Relaxed surfaces of CN2Zr6 (P42/mnm)

Miller indices refer to the conventional cell with roughly a = 5.5 Å, c = 9.8 Å. A slab's termination, or an adsorbate's site, needn't be the most stable one. Unless it was free, the lattice is the bulk crystal's, which may come from another functional.

A (101) slab (4 C, 8 N and 24 Zr atoms), relaxed in r2SCAN:
36
Lattice="5.4414 0 0 0 11.3971 0 0 0 23.3438" pbc="T T F"
Zr 1.116 5.147 7.655
Zr 1.605 10.845 7.655
Zr 4.237 1.69 7.76
Zr 3.925 7.388 7.76
N 5.42 3.408 7.918
N 2.742 9.106 7.918
C 2.76 0.551 9.124
C 5.402 6.25 9.124
Zr 1.493 2.472 9.254
Zr 4.02 4.398 9.275
Zr 1.228 8.17 9.254
Zr 4.142 10.096 9.275
Zr 1.447 5.388 10.849
Zr 1.273 11.086 10.849
Zr 3.959 1.555 10.924
N 2.699 3.469 10.905
Zr 4.203 7.254 10.924
N 0.021 9.167 10.905
N 5.42 0.637 12.439
Zr 1.238 2.551 12.42
N 2.742 6.336 12.439
Zr 1.482 8.249 12.42
Zr 3.994 4.417 12.494
Zr 4.168 10.116 12.494
Zr 4.213 1.634 14.09
Zr 1.422 5.407 14.069
Zr 3.949 7.333 14.09
Zr 1.299 11.105 14.069
C 0.04 3.555 14.22
C 2.681 9.253 14.22
N 2.699 0.698 15.426
N 0.021 6.397 15.426
Zr 1.517 2.416 15.584
Zr 1.204 8.115 15.584
Zr 4.326 4.658 15.689
Zr 3.837 10.356 15.689

A (101) slab with H added as an adsorbate (8 C, 1 H, 16 N and 48 Zr atoms), relaxed in r2SCAN with the first 36 atoms held:
73
Lattice="10.8828 0 0 0 11.3971 0 0 0 23.3438" pbc="T T F"
Zr 1.116 5.147 6.405
Zr 6.557 5.147 6.405
Zr 1.605 10.845 6.405
Zr 7.046 10.845 6.405
Zr 4.237 1.69 6.51
Zr 9.679 1.69 6.51
Zr 3.925 7.388 6.51
Zr 9.366 7.388 6.51
N 5.42 3.408 6.668
N 10.862 3.408 6.668
N 2.742 9.106 6.668
N 8.183 9.106 6.668
C 2.76 0.551 7.874
C 8.202 0.551 7.874
C 5.402 6.25 7.874
C 10.843 6.25 7.874
Zr 1.493 2.472 8.004
Zr 6.934 2.472 8.004
Zr 4.02 4.398 8.025
Zr 9.461 4.398 8.025
Zr 1.228 8.17 8.004
Zr 6.669 8.17 8.004
Zr 4.142 10.096 8.025
Zr 9.584 10.096 8.025
Zr 1.447 5.388 9.599
Zr 6.889 5.388 9.599
Zr 1.273 11.086 9.599
Zr 6.715 11.086 9.599
Zr 3.959 1.555 9.674
Zr 9.401 1.555 9.674
N 2.699 3.469 9.655
N 8.141 3.469 9.655
Zr 4.203 7.254 9.674
Zr 9.644 7.254 9.674
N 0.021 9.167 9.655
N 5.463 9.167 9.655
N 5.418 0.64 11.188
N 10.876 0.639 11.183
Zr 1.242 2.551 11.175
Zr 6.674 2.551 11.165
Zr 3.994 4.42 11.246
Zr 9.434 4.414 11.242
N 2.743 6.341 11.193
N 8.183 6.334 11.189
Zr 1.478 8.246 11.176
Zr 6.924 8.251 11.171
Zr 4.162 10.124 11.241
Zr 9.614 10.117 11.24
Zr 4.21 1.628 12.848
Zr 9.659 1.633 12.837
Zr 1.426 5.399 12.825
Zr 6.86 5.407 12.817
Zr 3.941 7.336 12.845
Zr 9.384 7.33 12.845
Zr 1.313 11.12 12.825
Zr 6.748 11.094 12.809
C 0.042 3.552 12.97
C 5.478 3.555 12.972
C 2.692 9.258 12.966
C 8.117 9.254 12.976
N 8.134 0.693 14.148
N 2.728 0.694 14.224
N 0.035 6.37 14.171
N 5.466 6.404 14.175
Zr 1.528 2.427 14.327
Zr 6.961 2.416 14.323
Zr 1.147 8.133 14.33
Zr 6.671 8.103 14.348
Zr 9.77 4.647 14.444
Zr 4.326 4.662 14.444
Zr 3.852 10.358 14.435
Zr 9.33 10.365 14.412
H 0.533 10.107 14.61

A (101) slab with H added as an adsorbate (8 C, 1 H, 16 N and 48 Zr atoms), relaxed in r2SCAN with the first 36 atoms held:
73
Lattice="10.8828 0 0 0 11.3971 0 0 0 23.3438" pbc="T T F"
Zr 1.116 5.147 6.405
Zr 6.557 5.147 6.405
Zr 1.605 10.845 6.405
Zr 7.046 10.845 6.405
Zr 4.237 1.69 6.51
Zr 9.679 1.69 6.51
Zr 3.925 7.388 6.51
Zr 9.366 7.388 6.51
N 5.42 3.408 6.668
N 10.862 3.408 6.668
N 2.742 9.106 6.668
N 8.183 9.106 6.668
C 2.76 0.551 7.874
C 8.202 0.551 7.874
C 5.402 6.25 7.874
C 10.843 6.25 7.874
Zr 1.493 2.472 8.004
Zr 6.934 2.472 8.004
Zr 4.02 4.398 8.025
Zr 9.461 4.398 8.025
Zr 1.228 8.17 8.004
Zr 6.669 8.17 8.004
Zr 4.142 10.096 8.025
Zr 9.584 10.096 8.025
Zr 1.447 5.388 9.599
Zr 6.889 5.388 9.599
Zr 1.273 11.086 9.599
Zr 6.715 11.086 9.599
Zr 3.959 1.555 9.674
Zr 9.401 1.555 9.674
N 2.699 3.469 9.655
N 8.141 3.469 9.655
Zr 4.203 7.254 9.674
Zr 9.644 7.254 9.674
N 0.021 9.167 9.655
N 5.463 9.167 9.655
N 5.424 0.639 11.195
N 10.859 0.642 11.188
Zr 1.235 2.554 11.172
Zr 6.679 2.554 11.171
Zr 3.994 4.414 11.245
Zr 9.435 4.419 11.246
N 2.739 6.333 11.184
N 8.184 6.337 11.191
Zr 1.483 8.258 11.161
Zr 6.931 8.252 11.168
Zr 9.609 10.122 11.24
Zr 4.182 10.113 11.27
Zr 4.219 1.634 12.848
Zr 9.657 1.643 12.844
Zr 1.431 5.41 12.83
Zr 6.866 5.412 12.826
Zr 3.951 7.311 12.81
Zr 9.393 7.339 12.842
Zr 1.297 11.109 12.802
Zr 6.756 11.12 12.814
C 0.044 3.57 12.97
C 5.481 3.559 12.975
C 2.686 9.236 12.952
C 8.132 9.259 12.97
N 2.701 0.685 14.182
N 8.149 0.705 14.186
N 0.023 6.435 14.163
N 5.45 6.414 14.18
Zr 1.517 2.412 14.33
Zr 6.962 2.423 14.335
Zr 6.637 8.131 14.313
Zr 4.313 4.663 14.43
Zr 9.782 4.678 14.444
Zr 1.28 8.154 14.389
Zr 9.281 10.364 14.435
Zr 3.748 10.309 14.511
H 2.648 8.992 15.704

A (101) slab with H added as an adsorbate (8 C, 1 H, 16 N and 48 Zr atoms), relaxed in r2SCAN with the first 36 atoms held:
73
Lattice="10.8828 0 0 0 11.3971 0 0 0 23.3438" pbc="T T F"
Zr 1.116 5.147 6.405
Zr 6.557 5.147 6.405
Zr 1.605 10.845 6.405
Zr 7.046 10.845 6.405
Zr 4.237 1.69 6.51
Zr 9.679 1.69 6.51
Zr 3.925 7.388 6.51
Zr 9.366 7.388 6.51
N 5.42 3.408 6.668
N 10.862 3.408 6.668
N 2.742 9.106 6.668
N 8.183 9.106 6.668
C 2.76 0.551 7.874
C 8.202 0.551 7.874
C 5.402 6.25 7.874
C 10.843 6.25 7.874
Zr 1.493 2.472 8.004
Zr 6.934 2.472 8.004
Zr 4.02 4.398 8.025
Zr 9.461 4.398 8.025
Zr 1.228 8.17 8.004
Zr 6.669 8.17 8.004
Zr 4.142 10.096 8.025
Zr 9.584 10.096 8.025
Zr 1.447 5.388 9.599
Zr 6.889 5.388 9.599
Zr 1.273 11.086 9.599
Zr 6.715 11.086 9.599
Zr 3.959 1.555 9.674
Zr 9.401 1.555 9.674
N 2.699 3.469 9.655
N 8.141 3.469 9.655
Zr 4.203 7.254 9.674
Zr 9.644 7.254 9.674
N 0.021 9.167 9.655
N 5.463 9.167 9.655
N 5.423 0.638 11.19
N 10.863 0.636 11.197
Zr 1.24 2.548 11.172
Zr 6.673 2.555 11.167
Zr 3.993 4.416 11.248
Zr 9.441 4.415 11.241
N 2.74 6.332 11.191
N 8.186 6.335 11.187
Zr 1.487 8.239 11.165
Zr 6.928 8.251 11.169
Zr 4.18 10.116 11.243
Zr 9.611 10.111 11.247
Zr 4.212 1.634 12.837
Zr 9.624 1.635 12.83
Zr 1.438 5.391 12.834
Zr 6.864 5.408 12.814
Zr 3.949 7.335 12.838
Zr 9.388 7.329 12.842
Zr 1.312 11.119 12.841
Zr 6.758 11.113 12.818
C 2.682 9.263 12.946
C 0.038 3.54 12.978
C 5.48 3.561 12.971
C 8.128 9.257 12.976
H 0.022 0.731 14.202
N 2.743 0.689 14.192
N 8.119 0.695 14.2
N 0.027 6.396 14.168
N 5.464 6.399 14.171
Zr 1.527 2.421 14.302
Zr 6.955 2.424 14.327
Zr 1.194 8.13 14.316
Zr 6.65 8.114 14.328
Zr 4.332 4.665 14.45
Zr 9.781 4.664 14.449
Zr 3.843 10.343 14.439
Zr 9.297 10.376 14.423

A (210) slab (16 C, 32 N and 96 Zr atoms), relaxed in r2SCAN with the first 66 atoms held:
144
Lattice="12.1673 0 0 0 20.0285 0 0 0 24.7339" pbc="T T F"
Zr 8.249 1.694 10.655
Zr 8.256 5.007 10.658
Zr 8.249 8.321 10.655
Zr 8.249 11.708 10.655
Zr 8.256 15.021 10.658
Zr 8.249 18.335 10.655
Zr 1.709 0 10.889
Zr 1.712 3.314 10.882
Zr 1.712 6.701 10.882
Zr 1.709 10.014 10.889
Zr 1.712 13.328 10.882
Zr 1.712 16.715 10.882
C 9.734 0 11.15
N 9.734 3.341 11.15
N 9.734 6.673 11.15
C 9.734 10.014 11.15
N 9.734 13.355 11.15
N 9.734 16.688 11.15
Zr 5.591 0 11.411
Zr 5.589 3.314 11.419
Zr 5.589 6.701 11.419
Zr 5.591 10.014 11.411
Zr 5.589 13.328 11.419
Zr 5.589 16.715 11.419
Zr 11.219 1.694 11.645
Zr 11.212 5.007 11.643
Zr 11.219 8.321 11.645
Zr 11.219 11.708 11.645
Zr 11.212 15.021 11.643
Zr 11.219 18.335 11.645
N 1.217 1.666 12.367
C 1.217 5.007 12.367
N 1.217 8.348 12.367
N 1.217 11.68 12.367
C 1.217 15.021 12.367
N 1.217 18.362 12.367
Zr 3.382 1.694 13.089
Zr 3.389 5.007 13.091
Zr 3.382 8.321 13.089
Zr 3.382 11.708 13.089
Zr 3.389 15.021 13.091
Zr 3.382 18.335 13.089
Zr 9.01 0 13.323
Zr 9.012 3.314 13.315
Zr 9.012 6.701 13.315
Zr 9.01 10.014 13.323
Zr 9.012 13.328 13.315
Zr 9.012 16.715 13.315
C 4.867 0 13.584
N 4.867 3.341 13.584
N 4.867 6.673 13.584
C 4.867 10.014 13.584
N 4.867 13.355 13.584
N 4.867 16.688 13.584
Zr 0.724 0 13.845
Zr 0.724 10.014 13.845
Zr 0.722 3.314 13.852
Zr 0.722 6.701 13.852
Zr 0.722 13.328 13.852
Zr 0.722 16.715 13.852
Zr 6.352 1.694 14.079
Zr 6.345 5.007 14.076
Zr 6.352 8.321 14.079
Zr 6.352 11.708 14.079
Zr 6.345 15.021 14.076
Zr 6.352 18.335 14.079
Zr 1.143 5.007 8.002
N 11.023 11.657 8.024
N 11.023 18.386 8.024
Zr 0.935 1.701 8.345
Zr 0.935 8.313 8.345
Zr 0.879 11.691 8.365
Zr 0.9 15.021 8.434
Zr 0.879 18.352 8.365
C 2.357 0.039 8.585
N 2.404 3.333 8.622
Zr 6.667 3.314 8.581
N 2.404 6.681 8.622
Zr 6.667 6.7 8.581
C 2.357 9.975 8.585
Zr 6.598 10.023 8.594
Zr 6.634 13.34 8.566
N 2.303 13.395 8.62
N 2.303 16.647 8.62
Zr 6.634 16.703 8.566
Zr 6.598 20.02 8.594
Zr 10.178 0.007 8.914
Zr 10.178 10.008 8.914
Zr 10.2 13.3 8.923
Zr 10.2 16.743 8.923
Zr 10.439 3.434 9.063
Zr 10.439 6.58 9.063
Zr 3.862 11.71 9.149
Zr 3.857 15.021 9.127
Zr 3.862 18.332 9.149
Zr 3.89 1.692 9.151
Zr 3.917 5.007 9.185
Zr 3.89 8.322 9.151
C 12.058 5.007 9.633
N 6.089 1.661 9.889
C 6.093 5.007 9.871
N 6.089 8.353 9.889
N 6.076 11.683 9.889
C 6.062 15.021 9.865
N 6.076 18.36 9.889
N 8.525 1.668 14.845
N 8.525 8.346 14.845
N 8.512 11.675 14.845
N 8.512 18.367 14.845
C 8.538 5.007 14.869
C 8.507 15.021 14.863
C 2.542 15.021 15.101
Zr 10.684 15.021 15.549
Zr 10.739 1.696 15.585
Zr 10.744 5.007 15.607
Zr 10.739 8.318 15.585
Zr 10.711 11.706 15.583
Zr 10.711 18.336 15.583
Zr 4.162 13.449 15.671
Zr 4.162 16.594 15.671
Zr 4.4 3.286 15.811
Zr 4.4 6.729 15.811
Zr 4.423 10.021 15.82
Zr 4.423 20.022 15.82
Zr 8.003 0.009 16.139
N 0.131 3.381 16.114
N 0.131 6.633 16.114
Zr 8.003 10.005 16.139
C 0.076 10.054 16.149
N 0.03 13.347 16.112
N 0.03 16.696 16.112
C 0.076 19.989 16.149
Zr 7.967 3.326 16.168
Zr 7.967 6.689 16.168
Zr 7.933 13.329 16.153
Zr 7.933 16.714 16.153
Zr 1.533 5.007 16.299
Zr 1.555 1.676 16.369
Zr 1.555 8.338 16.369
Zr 1.499 11.716 16.389
Zr 1.499 18.327 16.389
N 3.578 1.643 16.71
N 3.578 8.372 16.71
Zr 1.291 15.021 16.732

A (210) slab with H added as an adsorbate (16 C, 1 H, 32 N and 96 Zr atoms), relaxed in r2SCAN with the first 75 atoms held:
145
Lattice="12.1673 0 0 0 20.0285 0 0 0 24.7339" pbc="T T F"
Zr 1.143 5.007 6.752
N 11.023 11.657 6.774
N 11.023 18.386 6.774
Zr 0.935 1.701 7.095
Zr 0.935 8.313 7.095
Zr 0.879 11.691 7.115
Zr 0.879 18.352 7.115
Zr 0.9 15.021 7.184
C 2.357 0.039 7.335
Zr 6.667 3.314 7.331
Zr 6.667 6.7 7.331
C 2.357 9.975 7.335
Zr 6.598 10.023 7.344
Zr 6.634 13.34 7.316
Zr 6.634 16.703 7.316
Zr 6.598 20.02 7.344
N 2.404 3.333 7.372
N 2.404 6.681 7.372
N 2.303 13.395 7.37
N 2.303 16.647 7.37
Zr 10.178 0.007 7.664
Zr 10.178 10.008 7.664
Zr 10.2 13.3 7.673
Zr 10.2 16.743 7.673
Zr 10.439 3.434 7.813
Zr 10.439 6.58 7.813
Zr 3.89 1.692 7.901
Zr 3.917 5.007 7.935
Zr 3.89 8.322 7.901
Zr 3.862 11.71 7.899
Zr 3.857 15.021 7.877
Zr 3.862 18.332 7.899
C 12.058 5.007 8.383
N 6.089 1.661 8.639
C 6.093 5.007 8.621
N 6.089 8.353 8.639
N 6.076 11.683 8.639
C 6.062 15.021 8.615
N 6.076 18.36 8.639
Zr 8.249 1.694 9.405
Zr 8.256 5.007 9.408
Zr 8.249 8.321 9.405
Zr 8.249 11.708 9.405
Zr 8.256 15.021 9.408
Zr 8.249 18.335 9.405
Zr 1.709 0 9.639
Zr 1.712 3.314 9.632
Zr 1.712 6.701 9.632
Zr 1.709 10.014 9.639
Zr 1.712 13.328 9.632
Zr 1.712 16.715 9.632
C 9.734 0 9.9
N 9.734 3.341 9.9
N 9.734 6.673 9.9
C 9.734 10.014 9.9
N 9.734 13.355 9.9
N 9.734 16.688 9.9
Zr 5.591 0 10.161
Zr 5.589 3.314 10.169
Zr 5.589 6.701 10.169
Zr 5.591 10.014 10.161
Zr 5.589 13.328 10.169
Zr 5.589 16.715 10.169
Zr 11.219 1.694 10.395
Zr 11.212 5.007 10.393
Zr 11.219 8.321 10.395
Zr 11.219 11.708 10.395
Zr 11.212 15.021 10.393
Zr 11.219 18.335 10.395
N 1.217 1.666 11.117
C 1.217 5.007 11.117
N 1.217 8.348 11.117
N 1.217 11.68 11.117
C 1.217 15.021 11.117
N 1.217 18.362 11.117
Zr 3.447 15.019 11.696
Zr 3.365 1.694 11.914
Zr 3.376 5.009 11.947
Zr 3.362 8.321 11.916
Zr 3.361 11.644 11.9
Zr 3.358 18.388 11.918
Zr 9.138 3.321 12.113
Zr 9.138 6.693 12.113
Zr 9.122 10.023 12.107
Zr 9.087 13.322 12.098
Zr 9.085 16.723 12.098
Zr 9.122 20.018 12.108
C 4.882 0.013 12.346
N 4.881 3.341 12.339
N 4.881 6.678 12.339
C 4.881 9.992 12.343
N 4.865 13.337 12.276
N 4.872 16.705 12.285
Zr 0.649 -0.001 12.581
Zr 0.64 3.319 12.566
Zr 0.637 6.697 12.565
Zr 0.652 10.016 12.582
Zr 6.448 1.695 12.717
Zr 6.434 5.009 12.718
Zr 6.45 8.322 12.714
Zr 6.407 11.703 12.729
Zr 0.837 13.399 12.676
Zr 6.397 15.027 12.739
Zr 0.835 16.649 12.667
Zr 6.395 18.328 12.747
N 8.58 1.667 13.6
C 8.587 5.006 13.623
N 8.581 8.346 13.6
N 8.55 11.674 13.597
C 8.545 15.022 13.623
N 8.554 18.369 13.599
C 2.543 14.983 13.719
Zr 4.19 13.447 14.336
Zr 10.736 15.018 14.348
Zr 10.772 1.697 14.398
Zr 10.777 5.009 14.418
Zr 10.771 8.319 14.394
Zr 10.751 11.722 14.385
Zr 4.083 16.554 14.358
Zr 10.766 18.323 14.382
Zr 4.568 0.015 14.574
Zr 4.548 3.317 14.556
Zr 4.546 6.708 14.557
Zr 4.556 10.034 14.573
Zr 8.023 0.005 14.879
Zr 7.98 3.329 14.913
N 0.197 3.387 14.871
N 0.195 6.631 14.87
Zr 7.98 6.686 14.913
Zr 8.014 10.009 14.877
C 0.132 10.055 14.911
N 0.083 13.326 14.93
Zr 7.921 13.323 14.884
N 0.079 16.696 14.906
Zr 7.932 16.72 14.887
C 0.133 20.01 14.911
Zr 1.606 5.011 14.989
Zr 1.621 1.686 15.063
Zr 1.621 8.333 15.059
Zr 1.557 11.705 15.149
Zr 1.574 18.336 15.13
N 3.657 1.661 15.371
N 3.654 8.367 15.355
Zr 1.377 15.042 15.451
H 2.671 16.693 16.02

A (210) slab with H added as an adsorbate (16 C, 1 H, 32 N and 96 Zr atoms), relaxed in r2SCAN with the first 75 atoms held:
145
Lattice="12.1673 0 0 0 20.0285 0 0 0 24.7339" pbc="T T F"
Zr 1.143 5.007 6.752
N 11.023 11.657 6.774
N 11.023 18.386 6.774
Zr 0.935 1.701 7.095
Zr 0.935 8.313 7.095
Zr 0.879 11.691 7.115
Zr 0.879 18.352 7.115
Zr 0.9 15.021 7.184
C 2.357 0.039 7.335
Zr 6.667 3.314 7.331
Zr 6.667 6.7 7.331
C 2.357 9.975 7.335
Zr 6.598 10.023 7.344
Zr 6.634 13.34 7.316
Zr 6.634 16.703 7.316
Zr 6.598 20.02 7.344
N 2.404 3.333 7.372
N 2.404 6.681 7.372
N 2.303 13.395 7.37
N 2.303 16.647 7.37
Zr 10.178 0.007 7.664
Zr 10.178 10.008 7.664
Zr 10.2 13.3 7.673
Zr 10.2 16.743 7.673
Zr 10.439 3.434 7.813
Zr 10.439 6.58 7.813
Zr 3.89 1.692 7.901
Zr 3.917 5.007 7.935
Zr 3.89 8.322 7.901
Zr 3.862 11.71 7.899
Zr 3.857 15.021 7.877
Zr 3.862 18.332 7.899
C 12.058 5.007 8.383
N 6.089 1.661 8.639
C 6.093 5.007 8.621
N 6.089 8.353 8.639
N 6.076 11.683 8.639
C 6.062 15.021 8.615
N 6.076 18.36 8.639
Zr 8.249 1.694 9.405
Zr 8.256 5.007 9.408
Zr 8.249 8.321 9.405
Zr 8.249 11.708 9.405
Zr 8.256 15.021 9.408
Zr 8.249 18.335 9.405
Zr 1.709 0 9.639
Zr 1.712 3.314 9.632
Zr 1.712 6.701 9.632
Zr 1.709 10.014 9.639
Zr 1.712 13.328 9.632
Zr 1.712 16.715 9.632
C 9.734 0 9.9
N 9.734 3.341 9.9
N 9.734 6.673 9.9
C 9.734 10.014 9.9
N 9.734 13.355 9.9
N 9.734 16.688 9.9
Zr 5.591 0 10.161
Zr 5.589 3.314 10.169
Zr 5.589 6.701 10.169
Zr 5.591 10.014 10.161
Zr 5.589 13.328 10.169
Zr 5.589 16.715 10.169
Zr 11.219 1.694 10.395
Zr 11.212 5.007 10.393
Zr 11.219 8.321 10.395
Zr 11.219 11.708 10.395
Zr 11.212 15.021 10.393
Zr 11.219 18.335 10.395
N 1.217 1.666 11.117
C 1.217 5.007 11.117
N 1.217 8.348 11.117
N 1.217 11.68 11.117
C 1.217 15.021 11.117
N 1.217 18.362 11.117
Zr 3.446 15.026 11.706
Zr 3.366 1.692 11.92
Zr 3.376 5.006 11.947
Zr 3.363 8.32 11.914
Zr 3.36 11.648 11.904
Zr 3.363 18.395 11.899
Zr 9.139 3.323 12.113
Zr 9.137 6.693 12.112
Zr 9.118 10.023 12.105
Zr 9.08 13.321 12.094
Zr 9.086 16.724 12.096
Zr 9.125 20.019 12.108
N 4.883 3.336 12.34
N 4.879 6.675 12.341
C 4.879 9.995 12.346
N 4.861 13.34 12.282
N 4.866 16.703 12.277
C 4.882 0.031 12.358
Zr 0.638 3.317 12.566
Zr 0.639 6.696 12.566
Zr 0.652 10.016 12.581
Zr 0.65 20.026 12.584
Zr 6.459 1.694 12.702
Zr 6.43 5.006 12.722
Zr 6.448 8.323 12.716
Zr 6.399 11.707 12.737
Zr 0.84 13.395 12.674
Zr 6.398 15.027 12.739
Zr 0.838 16.648 12.675
Zr 6.406 18.341 12.722
N 8.583 1.671 13.6
C 8.586 5.007 13.624
N 8.578 8.346 13.599
N 8.547 11.674 13.594
C 8.538 15.023 13.621
N 8.553 18.371 13.597
C 2.555 15.017 13.743
Zr 4.167 13.471 14.349
Zr 10.726 15.024 14.333
Zr 4.122 16.626 14.34
Zr 10.772 1.695 14.4
Zr 10.777 5.008 14.417
Zr 10.769 8.319 14.393
Zr 10.749 11.72 14.376
Zr 10.756 18.321 14.397
Zr 4.552 3.293 14.558
Zr 4.546 6.706 14.557
Zr 4.552 10.029 14.573
Zr 4.521 19.966 14.582
Zr 8.001 0.009 14.868
Zr 7.979 3.326 14.912
N 0.193 3.386 14.871
N 0.197 6.628 14.87
Zr 7.981 6.686 14.913
Zr 8.017 10.01 14.877
C 0.13 10.052 14.909
N 0.083 13.343 14.908
Zr 7.927 13.322 14.883
N 0.079 16.697 14.924
Zr 7.924 16.729 14.879
C 0.135 19.995 14.922
Zr 1.607 5.006 14.988
Zr 1.62 1.689 15.06
Zr 1.617 8.33 15.061
Zr 1.558 11.698 15.143
Zr 1.586 18.346 15.105
N 3.656 1.638 15.35
N 3.65 8.362 15.356
Zr 1.352 15.01 15.457
H 3.644 18.295 15.645

A (210) slab (16 C, 32 N and 96 Zr atoms), relaxed in r2SCAN with the first 75 atoms held:
144
Lattice="12.1673 0 0 0 20.0285 0 0 0 24.7339" pbc="T T F"
Zr 1.143 5.007 6.752
N 11.023 11.657 6.774
N 11.023 18.386 6.774
Zr 0.935 1.701 7.095
Zr 0.935 8.313 7.095
Zr 0.879 11.691 7.115
Zr 0.879 18.352 7.115
Zr 0.9 15.021 7.184
C 2.357 0.039 7.335
Zr 6.667 3.314 7.331
Zr 6.667 6.7 7.331
C 2.357 9.975 7.335
Zr 6.598 10.023 7.344
Zr 6.634 13.34 7.316
Zr 6.634 16.703 7.316
Zr 6.598 20.02 7.344
N 2.404 3.333 7.372
N 2.404 6.681 7.372
N 2.303 13.395 7.37
N 2.303 16.647 7.37
Zr 10.178 0.007 7.664
Zr 10.178 10.008 7.664
Zr 10.2 13.3 7.673
Zr 10.2 16.743 7.673
Zr 10.439 3.434 7.813
Zr 10.439 6.58 7.813
Zr 3.89 1.692 7.901
Zr 3.917 5.007 7.935
Zr 3.89 8.322 7.901
Zr 3.862 11.71 7.899
Zr 3.857 15.021 7.877
Zr 3.862 18.332 7.899
C 12.058 5.007 8.383
N 6.089 1.661 8.639
C 6.093 5.007 8.621
N 6.089 8.353 8.639
N 6.076 11.683 8.639
C 6.062 15.021 8.615
N 6.076 18.36 8.639
Zr 8.249 1.694 9.405
Zr 8.256 5.007 9.408
Zr 8.249 8.321 9.405
Zr 8.249 11.708 9.405
Zr 8.256 15.021 9.408
Zr 8.249 18.335 9.405
Zr 1.709 0 9.639
Zr 1.712 3.314 9.632
Zr 1.712 6.701 9.632
Zr 1.709 10.014 9.639
Zr 1.712 13.328 9.632
Zr 1.712 16.715 9.632
C 9.734 0 9.9
N 9.734 3.341 9.9
N 9.734 6.673 9.9
C 9.734 10.014 9.9
N 9.734 13.355 9.9
N 9.734 16.688 9.9
Zr 5.591 0 10.161
Zr 5.589 3.314 10.169
Zr 5.589 6.701 10.169
Zr 5.591 10.014 10.161
Zr 5.589 13.328 10.169
Zr 5.589 16.715 10.169
Zr 11.219 1.694 10.395
Zr 11.212 5.007 10.393
Zr 11.219 8.321 10.395
Zr 11.219 11.708 10.395
Zr 11.212 15.021 10.393
Zr 11.219 18.335 10.395
N 1.217 1.666 11.117
C 1.217 5.007 11.117
N 1.217 8.348 11.117
N 1.217 11.68 11.117
C 1.217 15.021 11.117
N 1.217 18.362 11.117
Zr 3.445 15.021 11.699
Zr 3.364 1.693 11.915
Zr 3.376 5.007 11.948
Zr 3.363 8.322 11.915
Zr 3.36 11.651 11.905
Zr 3.36 18.392 11.904
Zr 9.138 3.322 12.113
Zr 9.138 6.693 12.113
Zr 9.12 10.023 12.106
Zr 9.085 13.32 12.095
Zr 9.085 16.722 12.095
Zr 9.12 20.02 12.106
C 4.879 0.019 12.345
N 4.88 3.338 12.34
N 4.88 6.677 12.34
C 4.88 9.995 12.345
N 4.866 13.338 12.277
N 4.866 16.704 12.278
Zr 0.638 3.318 12.566
Zr 0.638 6.697 12.566
Zr 0.651 10.017 12.581
Zr 0.651 20.026 12.581
Zr 6.449 1.691 12.716
Zr 6.432 5.007 12.72
Zr 6.449 8.324 12.716
Zr 6.403 11.705 12.735
Zr 0.837 13.397 12.674
Zr 6.402 15.021 12.734
Zr 0.837 16.646 12.673
Zr 6.403 18.338 12.735
N 8.58 1.668 13.6
C 8.587 5.007 13.623
N 8.58 8.346 13.599
N 8.551 11.674 13.596
C 8.543 15.021 13.62
N 8.551 18.369 13.595
C 2.549 15.022 13.737
Zr 4.175 13.468 14.344
Zr 10.731 15.022 14.335
Zr 4.176 16.574 14.344
Zr 10.771 1.695 14.394
Zr 10.778 5.007 14.418
Zr 10.771 8.319 14.394
Zr 10.751 11.721 14.38
Zr 10.751 18.321 14.379
Zr 4.546 3.307 14.557
Zr 4.546 6.708 14.557
Zr 4.556 10.032 14.575
Zr 4.556 20.011 14.575
Zr 8.018 0.005 14.878
Zr 7.981 3.328 14.913
N 0.197 3.385 14.87
N 0.197 6.629 14.871
Zr 7.981 6.686 14.913
Zr 8.018 10.009 14.878
C 0.135 10.055 14.91
N 0.086 13.344 14.913
Zr 7.928 13.322 14.883
N 0.086 16.699 14.912
Zr 7.927 16.72 14.883
C 0.134 19.987 14.91
Zr 1.607 5.007 14.99
Zr 1.619 1.683 15.061
Zr 1.621 8.331 15.06
Zr 1.558 11.701 15.148
Zr 1.558 18.341 15.148
N 3.653 1.649 15.354
N 3.654 8.366 15.357
Zr 1.368 15.022 15.461

A (110) slab (6 C, 12 N and 36 Zr atoms), relaxed in r2SCAN:
54
Lattice="7.6953 0 0 0 10.0142 0 0 0 25.8266" pbc="T T F"
Zr 0 0 7.696
Zr 0 3.323 7.658
Zr 0 6.691 7.658
C 3.848 0 9.033
Zr 2.309 1.699 9.037
Zr 5.387 1.699 9.037
Zr 2.318 5.007 9.048
Zr 5.378 5.007 9.048
Zr 2.309 8.316 9.037
Zr 5.387 8.316 9.037
N 0 1.661 9.088
N 3.848 3.348 9.063
C 0 5.007 9.076
N 3.848 6.666 9.063
N 0 8.353 9.088
Zr 0 0 10.643
Zr 0 3.309 10.645
Zr 0 6.705 10.645
Zr 3.848 0 11.356
Zr 3.848 3.313 11.367
Zr 3.848 6.702 11.367
C 0 0 12.913
Zr 1.571 1.69 12.913
N 3.848 1.655 12.913
Zr 6.124 1.69 12.913
N 0 3.34 12.913
Zr 1.565 5.007 12.913
C 3.848 5.007 12.913
Zr 6.13 5.007 12.913
N 0 6.674 12.913
Zr 1.571 8.324 12.913
Zr 6.124 8.324 12.913
N 3.848 8.359 12.913
Zr 3.848 0 14.47
Zr 3.848 3.313 14.46
Zr 3.848 6.702 14.46
Zr 0 0 15.184
Zr 0 3.309 15.182
Zr 0 6.705 15.182
N 0 1.661 16.738
N 0 8.353 16.738
C 3.848 0 16.794
Zr 2.309 1.699 16.789
Zr 5.387 1.699 16.789
N 3.848 3.348 16.763
C 0 5.007 16.751
Zr 2.318 5.007 16.778
Zr 5.378 5.007 16.778
N 3.848 6.666 16.763
Zr 2.309 8.316 16.789
Zr 5.387 8.316 16.789
Zr 0 0 18.13
Zr 0 3.323 18.168
Zr 0 6.691 18.168
